Relaxed structures: Fm-3m Ag(111) on Fm-3m PbF2(111)

9 cells of Ag(111) on 4 of PbF2(111), with [01-1] along [10-1]; the film is strained by −3.8% and −3.8% in the plane and +3.1% along its normal. The learned potential PET-MAD placed the film on the substrate, for up to three pairs of terminations. DFT then relaxed up to 6 Å on each side of the interface, with the rest of the substrate held and the rest of the film rigid, and the same atoms of each slab alone.

The interface (Ag45F48Pb24), relaxed in r2SCAN+rVV10:
117
Lattice="8.335 0 0 -4.1675 7.2183 0 0 0 44.8" pbc="T T F"
F -0.001 0.006 7.119
F 4.166 0.006 7.119
F -2.085 3.616 7.119
F 2.083 3.616 7.119
Pb 2.077 1.208 7.782
Pb 6.245 1.208 7.782
Pb -0.007 4.817 7.782
Pb 4.161 4.817 7.782
F -0.001 2.412 8.708
F 4.167 2.412 8.708
F -2.085 6.021 8.708
F 2.083 6.021 8.708
F 2.085 1.206 10.243
F 6.253 1.206 10.243
F 0.001 4.815 10.243
F 4.169 4.815 10.243
Pb -0.003 2.409 11.169
Pb 4.164 2.409 11.169
Pb -2.087 6.019 11.169
Pb 2.08 6.019 11.169
F 0 0 12.039
F 4.168 0 12.039
F -2.084 3.609 12.039
F 2.084 3.609 12.039
F 0 2.406 13.74
F 4.168 2.406 13.74
F -2.084 6.015 13.74
F 2.084 6.015 13.74
Pb 0 0 14.591
Pb 4.168 0 14.591
Pb -2.084 3.609 14.591
Pb 2.084 3.609 14.591
F 2.084 1.203 15.441
F 6.251 1.203 15.441
F 0 4.812 15.441
F 4.168 4.812 15.441
F 0 0 17.143
F 4.168 0 17.143
F -2.084 3.609 17.143
F 2.084 3.609 17.143
Pb 2.084 1.203 17.994
Pb 6.251 1.203 17.994
Pb 0 4.812 17.994
Pb 4.168 4.812 17.994
F 0 2.406 18.844
F 4.168 2.406 18.844
F -2.084 6.015 18.844
F 2.084 6.015 18.844
F 2.084 1.203 20.546
F 6.251 1.203 20.546
F 0 4.812 20.546
F 4.168 4.812 20.546
Pb 0.003 2.404 21.398
Pb 4.165 2.407 21.403
Pb -2.083 6.02 21.399
Pb 2.084 6.017 21.413
F -0.001 0.004 22.305
F 4.17 0.002 22.312
F -2.077 3.613 22.294
F 2.078 3.613 22.307
F 0.019 2.396 23.878
F 4.141 2.394 23.878
F -2.085 6.036 23.879
F 2.086 6.019 23.895
Pb 6.252 3.606 24.742
Pb 2.081 3.61 24.78
Pb -4.161 7.217 24.779
Pb 0 7.212 24.786
F 6.248 1.22 25.376
F -0.025 4.8 25.384
F 4.181 4.799 25.38
F 2.085 1.207 25.458
Ag 3.305 1.912 27.926
Ag 6.084 1.91 27.872
Ag -0.859 4.32 27.895
Ag 4.692 4.32 27.871
Ag 0.525 1.913 27.954
Ag 1.918 4.317 27.996
Ag -2.252 6.724 27.954
Ag 0.527 6.726 27.998
Ag 3.306 6.724 27.985
Ag 4.688 2.721 30.337
Ag 0.52 0.316 30.389
Ag 3.294 0.316 30.387
Ag 6.075 0.321 30.391
Ag -0.876 2.722 30.353
Ag 1.907 2.716 30.389
Ag -2.261 5.123 30.352
Ag 0.513 5.124 30.398
Ag 3.302 5.124 30.392
Ag 1.938 1.098 32.796
Ag 4.716 1.098 32.796
Ag 7.494 1.098 32.796
Ag 0.549 3.504 32.796
Ag 3.327 3.504 32.796
Ag 6.105 3.504 32.796
Ag -0.84 5.911 32.796
Ag 1.938 5.911 32.796
Ag 4.716 5.911 32.796
Ag 0.553 1.899 35.214
Ag 3.332 1.899 35.214
Ag 6.11 1.899 35.214
Ag -0.836 4.306 35.214
Ag 1.942 4.306 35.214
Ag 4.721 4.306 35.214
Ag -2.225 6.712 35.214
Ag 0.553 6.712 35.214
Ag 3.332 6.712 35.214
Ag 0.552 0.296 37.661
Ag 3.331 0.296 37.661
Ag 6.109 0.296 37.661
Ag -0.837 2.702 37.661
Ag 1.942 2.702 37.661
Ag 4.72 2.702 37.661
Ag -2.226 5.108 37.661
Ag 0.552 5.108 37.661
Ag 3.331 5.108 37.661

The strained slab of Fm-3m Ag(111) alone (Ag45), relaxed in r2SCAN+rVV10:
45
Lattice="8.335 0 0 -4.1675 7.2183 0 0 0 23.04" pbc="T T F"
Ag 0.525 1.913 6.655
Ag 3.303 1.913 6.655
Ag 6.081 1.913 6.655
Ag -0.865 4.319 6.655
Ag 1.914 4.319 6.655
Ag 4.692 4.319 6.655
Ag -2.254 6.725 6.655
Ag 0.525 6.725 6.655
Ag 3.303 6.725 6.655
Ag 0.524 0.309 9.102
Ag 3.303 0.309 9.102
Ag 6.081 0.309 9.102
Ag -0.865 2.715 9.102
Ag 1.913 2.715 9.102
Ag 4.692 2.715 9.102
Ag -2.254 5.121 9.102
Ag 0.524 5.121 9.102
Ag 3.303 5.121 9.102
Ag 1.912 1.113 11.52
Ag 4.691 1.113 11.52
Ag 7.469 1.113 11.52
Ag 0.523 3.519 11.52
Ag 3.302 3.519 11.52
Ag 6.08 3.519 11.52
Ag -0.866 5.925 11.52
Ag 1.912 5.925 11.52
Ag 4.691 5.925 11.52
Ag 0.528 1.914 13.938
Ag 3.306 1.914 13.938
Ag 6.085 1.914 13.938
Ag -0.861 4.32 13.938
Ag 1.917 4.32 13.938
Ag 4.695 4.32 13.938
Ag -2.251 6.726 13.938
Ag 0.528 6.726 13.938
Ag 3.306 6.726 13.938
Ag 0.527 0.311 16.385
Ag 3.305 0.311 16.385
Ag 6.084 0.311 16.385
Ag -0.862 2.717 16.385
Ag 1.916 2.717 16.385
Ag 4.694 2.717 16.385
Ag -2.251 5.123 16.385
Ag 0.527 5.123 16.385
Ag 3.305 5.123 16.385
